Relaxed point defects in In2SnMgAs4 (I-4)

Each is one defect in a periodic cell, named by the atoms that it adds and removes. Nearby atoms may have rearranged, and its site needn't be the most stable one. Unless it was free, the lattice is the bulk crystal's, which may come from another functional.

Sn in place of one In atom (As64In31Mg16Sn17, charge +1), relaxed in r2SCAN+rVV10:
128
Lattice="12.0914 12.0914 0 -12.0914 12.0914 0 0 12.0914 12.1169" pbc="T T T"
In 6.05 6.054 0.003
Sn 3.022 9.083 0.002
Sn 9.07 9.072 0.004
In -0.007 12.1 -0.001
In 6.036 12.096 0.001
Sn -3.02 15.119 0.001
In 0 18.138 0
As 1.529 4.541 1.533
As 4.488 7.55 1.539
As -4.511 10.587 1.538
As 1.533 10.592 1.533
As 7.582 10.59 1.532
As -7.589 13.59 1.547
As -1.558 13.595 1.543
As 4.481 13.592 1.538
As 10.542 13.59 1.543
As -4.506 16.635 1.532
As 1.532 16.631 1.536
As 7.565 16.631 1.541
As -1.558 19.634 1.541
As 4.488 19.635 1.543
As 1.539 22.659 1.541
As -1.564 7.563 1.55
Mg -3.038 6.037 3.008
In -0.004 9.079 3.029
Mg -9.058 12.062 3.006
Mg -3.023 12.078 3.028
Mg 3.019 12.077 3.031
In -6.03 15.11 3.028
In -0.002 15.107 3.029
In 6.024 15.105 3.028
Mg -9.059 18.135 3.049
Mg -3.022 18.119 3.032
Mg 3.018 18.118 3.027
In 0 21.136 3.029
In -6.046 21.156 3.033
In 6.044 21.152 3.024
Sn 0 27.198 3.027
Mg -3.035 24.156 3.054
As 1.529 7.535 4.508
As -1.512 10.619 4.528
As 4.533 10.615 4.523
As -4.513 13.567 4.516
As 1.526 13.567 4.513
As 7.555 13.562 4.509
As 10.579 16.65 4.525
As -7.54 16.664 4.515
As -1.509 16.658 4.523
As 4.529 16.659 4.527
As -4.517 19.612 4.513
As 1.529 19.607 4.518
As 7.574 19.61 4.518
As -1.513 22.689 4.52
As 4.534 22.705 4.527
As 1.527 25.661 4.513
In -3.027 9.079 6.056
In 3.026 9.08 6.064
Sn -6.042 12.099 6.055
Sn 0.002 12.103 6.059
Sn 6.037 12.092 6.064
In -3.023 15.123 6.059
In 3.016 15.116 6.058
In -9.048 15.155 6.065
Sn -0.004 18.142 6.058
Sn 6.038 18.145 6.056
Sn -12.059 18.158 6.064
Sn -6.041 18.151 6.062
In -3.033 21.157 6.065
In 3.02 21.159 6.056
Sn -0.035 24.175 6.066
In -3.053 27.174 6.069
As 1.462 10.57 7.6
As -1.488 13.611 7.594
As 4.556 13.611 7.595
As -4.582 16.615 7.601
As 1.463 16.616 7.6
As 7.514 16.62 7.595
As 10.599 19.644 7.582
As -7.535 19.654 7.594
As -1.486 19.656 7.594
As 4.555 19.654 7.599
As -4.582 22.661 7.601
As 1.467 22.672 7.59
As 7.511 22.665 7.604
As -1.494 25.701 7.602
As 4.552 25.699 7.584
As 1.468 28.707 7.606
In -3.019 12.087 9.084
Mg -0.001 15.098 9.082
In -3.031 18.137 9.079
In 3.014 18.128 9.085
Mg -6.047 21.142 9.088
Mg 0 21.145 9.087
Mg 6.044 21.145 9.088
In -9.063 24.167 9.079
In -3.033 24.169 9.095
In 3.018 24.184 9.089
Mg -6.048 27.191 9.09
Mg -0.002 27.19 9.093
Mg 6.046 27.185 9.088
In -3.021 30.217 9.091
In 3.03 30.226 9.094
Mg -0.003 33.232 9.085
As 1.515 13.633 10.575
As -1.495 16.592 10.566
As 4.542 16.595 10.583
As -4.533 19.68 10.583
As 1.514 19.677 10.591
As 7.562 19.683 10.579
As -7.54 22.634 10.573
As -1.495 22.635 10.573
As 4.547 22.637 10.567
As 10.596 22.639 10.58
As -4.534 25.73 10.584
As 1.51 25.728 10.582
As 7.569 25.724 10.593
As -1.495 28.68 10.574
As 4.552 28.676 10.572
As 1.512 31.771 10.582
Sn -3.036 15.153 12.11
In -6.055 18.146 12.11
In -0.041 18.167 12.107
Sn -9.061 21.158 12.111
Sn -3.03 21.173 12.112
In -12.056 24.162 12.105
In -6.041 24.18 12.111
Sn -9.052 27.18 12.109
Sn 3.017 27.216 12.116

Mg in place of one In atom (As64In31Mg17Sn16, charge -1), relaxed in r2SCAN+rVV10:
128
Lattice="12.0914 12.0914 0 -12.0914 12.0914 0 0 12.0914 12.1169" pbc="T T T"
In 0.001 6.036 0
In 6.044 6.054 0.001
Sn -3.025 9.077 0.002
In -0.002 12.099 0
In 6.061 12.1 0.001
Mg 12.089 12.09 0.001
Sn 3.026 15.125 0.003
Sn 9.08 15.105 0.025
In -0.004 18.16 0.001
Sn 3.015 21.186 0.029
As 1.538 4.537 1.54
As -1.556 7.547 1.541
As 4.489 7.553 1.547
As -4.515 10.588 1.535
As 1.535 10.587 1.537
As 7.595 10.587 1.534
As -7.614 13.6 1.539
As -1.558 13.598 1.543
As 4.493 13.596 1.543
As 10.564 13.58 1.502
As -4.509 16.634 1.539
As 1.533 16.636 1.535
As 7.577 16.638 1.529
As 4.496 19.633 1.537
As -1.557 19.653 1.545
As 1.52 22.699 1.503
In -0.003 9.061 3.033
In 6.052 9.074 3.022
Mg -3.025 12.075 3.032
Mg 3.024 12.079 3.032
Mg 9.093 12.111 3.004
In -6.051 15.103 3.02
In 0.002 15.111 3.034
In 6.054 15.111 3.029
In 12.06 15.094 3.003
Mg -9.073 18.121 3.027
Mg -3.016 18.128 3.025
Mg 3.028 18.124 3.031
Mg 9.065 18.119 3.03
In 6.04 21.15 3.028
In 0.036 21.174 3.003
Mg 3.006 24.14 3.007
As 1.531 7.524 4.52
As -1.508 10.616 4.53
As 4.538 10.614 4.526
As -4.518 13.571 4.515
As 1.528 13.567 4.522
As 7.577 13.561 4.512
As -7.552 16.661 4.522
As -1.51 16.661 4.528
As 4.538 16.656 4.527
As 10.588 16.662 4.522
As -4.517 19.616 4.512
As 1.526 19.611 4.514
As 7.576 19.616 4.517
As -1.504 22.705 4.507
As 4.537 22.711 4.522
As 1.527 25.663 4.498
In -9.079 15.118 6.048
In -3.016 21.174 6.048
Sn 0.001 24.193 6.042
Sn -0.004 6.055 6.059
In 3.015 9.085 6.068
Sn -6.044 12.098 6.058
Sn -0.001 12.101 6.074
Sn 6.045 12.107 6.059
In -3.02 15.115 6.067
In 3.023 15.12 6.068
In 9.067 15.122 6.05
Sn -6.045 18.149 6.058
Sn 0.006 18.148 6.059
Sn 6.046 18.146 6.059
In 3.021 21.166 6.051
In 9.065 21.167 6.066
As 1.466 10.576 7.618
As -1.492 13.61 7.61
As 4.557 13.604 7.599
As -4.58 16.622 7.602
As 1.459 16.617 7.605
As 7.513 16.618 7.599
As -7.536 19.656 7.596
As -1.49 19.656 7.592
As 4.555 19.657 7.592
As 10.608 19.657 7.597
As -4.579 22.662 7.596
As 1.464 22.666 7.595
As 7.509 22.669 7.602
As -1.487 25.701 7.588
As 4.556 25.705 7.589
As 1.467 28.712 7.6
In 3 12.122 9.118
Mg 0.03 15.08 9.112
In -3.015 18.127 9.094
In 3.026 18.126 9.088
In 9.064 18.137 9.088
Mg 0.002 21.144 9.085
Mg 6.048 21.142 9.088
Mg -6.05 21.152 9.091
Mg 12.058 21.166 9.112
In 9.083 24.148 9.112
In -3.026 24.18 9.083
In 3.025 24.175 9.083
Mg -6.05 27.194 9.087
Mg -0.002 27.192 9.086
Mg 6.048 27.187 9.089
In 3.014 30.23 9.095
As 1.49 13.617 10.625
As -1.497 16.58 10.574
As 4.557 16.596 10.58
As -4.531 19.685 10.578
As 1.514 19.68 10.583
As 7.554 19.678 10.59
As -7.55 22.636 10.571
As -1.496 22.637 10.572
As 4.555 22.639 10.574
As 10.61 22.661 10.605
As -4.535 25.727 10.583
As 1.516 25.729 10.582
As 7.566 25.733 10.579
As -1.494 28.686 10.573
As 4.55 28.682 10.569
As 1.516 31.788 10.586
Sn 3.004 15.115 12.091
In -6.046 18.143 12.115
Sn 3.025 21.168 12.115
Sn 9.087 21.181 12.089
In -6.064 24.187 12.116
Sn -3.025 27.217 12.114

In in place of one Sn atom (As64In33Mg16Sn15, charge -1), relaxed in r2SCAN+rVV10:
128
Lattice="12.0914 12.0914 0 -12.0914 12.0914 0 0 12.0914 12.1169" pbc="T T T"
Sn -3.013 3.03 0.005
Sn 3.024 3.036 0.004
In -6.045 6.055 0
In 0.003 6.051 0.001
In 6.046 6.05 -0.001
Sn -9.074 9.084 0.005
Sn 9.071 9.072 0.002
In -6.046 12.104 0
In 6.045 12.094 -0.001
In -0.003 18.144 0
In -0.001 24.191 0.017
As 1.533 4.548 1.532
As 4.489 7.546 1.543
As -1.558 7.551 1.54
As -4.512 10.587 1.536
As 1.536 10.587 1.531
As 7.577 10.586 1.529
As -7.599 13.594 1.537
As -1.553 13.592 1.536
As 4.493 13.596 1.544
As -4.509 16.63 1.535
As 1.541 16.632 1.534
As 7.582 16.633 1.537
As -1.553 19.634 1.536
As 4.49 19.645 1.543
As 1.532 22.674 1.55
As 10.538 13.603 1.557
In 0.005 9.06 3.027
Mg -3.022 12.078 3.027
Mg 3.024 12.074 3.027
In -12.055 15.099 3.05
In -6.05 15.11 3.029
In -0.002 15.11 3.024
In 6.052 15.105 3.037
Mg -9.065 18.117 3.032
Mg -3.024 18.124 3.027
Mg 3.019 18.128 3.033
Mg 9.075 18.119 3.034
In -6.043 21.149 3.028
In -0.036 21.167 3.047
In 6.042 21.161 3.037
Mg -3.019 24.146 3.033
Mg 3.017 24.192 3.036
As 1.53 7.52 4.518
As -1.506 10.613 4.523
As 4.54 10.614 4.523
As -4.518 13.567 4.514
As 1.529 13.569 4.513
As 7.586 13.57 4.517
As -7.552 16.659 4.532
As -1.507 16.662 4.524
As 4.538 16.662 4.523
As 10.586 16.654 4.523
As -4.52 19.609 4.518
As 1.527 19.623 4.511
As 7.575 19.613 4.514
As -1.518 22.712 4.517
As 4.528 22.704 4.527
As 1.537 25.657 4.513
In -3.011 21.186 6.024
In 3.009 27.188 6.033
In -3.022 9.072 6.06
In 3.025 9.074 6.058
Sn -6.054 12.101 6.058
Sn 0.002 12.099 6.058
In -3.024 15.121 6.056
In 3.023 15.123 6.06
Sn -6.044 18.145 6.054
Sn 6.049 18.145 6.063
Sn 0.003 18.157 6.057
In 3.001 21.179 6.086
Sn -6.033 24.189 6.057
In 0.003 24.191 6.06
In -3.001 27.198 6.088
Sn 0.002 30.225 6.061
As 1.469 10.573 7.602
As -1.486 13.609 7.595
As 4.562 13.61 7.592
As -4.578 16.618 7.601
As 1.466 16.621 7.6
As 7.512 16.619 7.595
As -7.529 19.656 7.595
As -1.488 19.668 7.588
As 4.562 19.653 7.587
As 10.607 19.653 7.595
As -4.569 22.666 7.6
As 1.466 22.654 7.607
As 7.512 22.664 7.599
As -1.481 25.711 7.598
As 4.554 25.698 7.598
As 1.471 28.699 7.601
Mg 0.003 15.101 9.09
In -3.016 18.139 9.077
In 3.027 18.136 9.086
Mg 0.024 21.15 9.082
Mg 6.046 21.14 9.087
Mg -6.039 21.151 9.083
In 3.017 24.138 9.069
In -9.066 24.182 9.09
In -3.01 24.212 9.066
In 9.069 24.174 9.089
Mg -6.04 27.193 9.089
Mg -0.018 27.182 9.084
Mg 6.044 27.187 9.084
In -3.022 30.216 9.087
In 3.02 30.219 9.08
Mg 0 33.236 9.091
As 1.514 13.636 10.587
As -1.495 16.595 10.571
As 4.552 16.591 10.572
As -4.528 19.684 10.581
As 1.514 19.677 10.588
As 7.563 19.68 10.58
As -7.538 22.636 10.574
As -1.497 22.64 10.558
As 4.562 22.635 10.579
As 10.6 22.639 10.579
As -4.535 25.724 10.586
As 1.527 25.723 10.568
As 7.563 25.731 10.585
As -1.489 28.684 10.578
As 4.553 28.683 10.573
As 1.518 31.773 10.582
Sn -3.016 21.178 12.111
Sn 3.028 21.166 12.114
In 0.002 24.189 12.099
Sn -3.024 27.213 12.112
Sn 3.023 27.206 12.111
